Relaxed crystal structures

CaNiF6 (R-3), relaxed in r2SCAN:
{"group": "R-3", "cell": {"a": 6.924, "c": 6.355}, "sites": [["Ca", "3a", 0, 0, 0], ["Ni", "3b", 0, 0, 0.5], ["F", "18f", 0.0762, 0.2294, 0.6707]]}

Au7B (R-3), no spin, relaxed in r2SCAN:
{"group": "R-3", "cell": {"a": 7.921, "c": 7.319}, "sites": [["Au", "3a", 0, 0, 0], ["B", "3b", 0, 0, 0.5], ["Au", "18f", 0.0439, 0.2442, 0.6746]]}

PbPdF6 (R-3), relaxed in PBEsol:
{"group": "R-3", "cell": {"a": 7.214, "c": 6.915}, "sites": [["Pb", "3a", 0, 0, 0], ["Pd", "3b", 0, 0, 0.5], ["F", "18f", 0.0707, 0.2331, 0.6735]]}
